Relaxed structures from a DFT study of MoBr2 adsorbed on Si-terminated Mo5Si3(110)

They can include metastable forms and reference structures, such as a clean host or a free molecule. Learned potentials proposed many of the starting structures, and made any amorphous part.

A slab (Br2Mo31Si24), relaxed in rev-vdW-DF2 with the first 21 atoms held:
57
Lattice="10.0396 0 0 -0.743 10.012 0 0 0 22.5" pbc="T T F"
Si 9.141 0.834 6
Si 7.344 2.503 6
Si 5.547 4.172 6
Si 3.75 5.84 6
Si 1.953 7.509 6
Si 0.156 9.178 6
Mo 6.842 0.161 7.01
Mo 1.4 1.508 7.01
Mo 3.248 3.498 7.01
Mo 7.846 4.845 7.01
Mo -0.346 6.835 7.01
Mo 4.251 8.183 7.01
Si 4.121 0.834 7.129
Si 0.527 4.172 7.129
Si 6.973 7.509 7.129
Mo 8.93 2.409 8.058
Mo 5.758 2.597 8.058
Mo 5.335 5.746 8.058
Mo 2.164 5.935 8.058
Mo 1.741 9.083 8.058
Mo 8.61 9.272 8.058
Mo 5.006 0.011 9.438
Si 0.771 0.831 9.374
Si 7.483 0.813 9.409
Mo 3.231 1.653 9.415
Mo 1.409 3.346 9.415
Si 3.863 4.16 9.369
Si 7.22 4.164 9.386
Mo -0.36 4.993 9.438
Mo 7.868 6.672 9.412
Si 0.257 7.522 9.409
Si 3.617 7.509 9.386
Mo 6.071 8.339 9.412
Mo 5.765 2.552 10.736
Mo 5.298 5.707 10.738
Mo 2.118 5.938 10.736
Mo 8.911 2.448 10.751
Mo 1.781 9.069 10.752
Mo 8.621 9.285 10.763
Si 6.906 7.438 11.626
Mo 1.402 1.511 11.717
Mo 3.249 3.499 11.725
Si 4.064 0.88 11.8
Si 0.576 4.119 11.8
Mo 7.856 4.838 11.808
Mo 4.244 8.194 11.808
Mo 6.772 0.155 11.855
Mo -0.348 6.766 11.855
Si 9.193 0.92 12.849
Si 7.332 2.511 12.819
Si 5.519 4.134 12.769
Si 3.713 5.81 12.769
Si 1.961 7.499 12.819
Si 0.235 9.237 12.85
Mo 7.97 8.585 13.402
Br 8.633 6.092 14.183
Br 5.435 9.061 14.184

A slab (Br2Mo31Si24), relaxed in rev-vdW-DF2 with the first 21 atoms held:
57
Lattice="10.0396 0 0 -0.743 10.012 0 0 0 22.5" pbc="T T F"
Si 9.141 0.834 6
Si 7.344 2.503 6
Si 5.547 4.172 6
Si 3.75 5.84 6
Si 1.953 7.509 6
Si 0.156 9.178 6
Mo 6.842 0.161 7.01
Mo 1.4 1.508 7.01
Mo 3.248 3.498 7.01
Mo 7.846 4.845 7.01
Mo -0.346 6.835 7.01
Mo 4.251 8.183 7.01
Si 4.121 0.834 7.129
Si 0.527 4.172 7.129
Si 6.973 7.509 7.129
Mo 8.93 2.409 8.058
Mo 5.758 2.597 8.058
Mo 5.335 5.746 8.058
Mo 2.164 5.935 8.058
Mo 1.741 9.083 8.058
Mo 8.61 9.272 8.058
Mo 5.001 0.01 9.428
Si 0.768 0.822 9.378
Si 7.468 0.82 9.374
Mo 3.236 1.643 9.431
Mo 1.417 3.338 9.418
Si 3.867 4.173 9.394
Si 7.212 4.17 9.384
Mo -0.37 4.99 9.446
Mo 7.855 6.676 9.438
Si 0.287 7.49 9.4
Si 3.63 7.503 9.372
Mo 6.086 8.323 9.414
Mo 8.902 2.401 10.735
Mo 5.729 2.586 10.717
Mo 2.154 5.955 10.717
Mo 1.74 9.104 10.749
Mo 8.616 9.218 10.735
Mo 5.371 5.726 10.764
Mo 6.84 0.156 11.726
Mo 1.428 1.499 11.723
Si 0.532 4.083 11.733
Mo 4.258 8.188 11.717
Mo 3.225 3.48 11.768
Mo 7.822 4.84 11.825
Mo -0.411 6.811 11.85
Si 6.913 7.553 11.789
Si 4.126 0.829 11.854
Si 9.14 0.821 12.75
Si 7.316 2.458 12.776
Si 5.513 4.105 12.801
Si 3.794 5.885 12.829
Si 2.003 7.554 12.842
Si 0.149 9.195 12.792
Mo 1.56 5.255 13.567
Br 8.894 5.761 14.136
Br 1.942 4.329 15.791
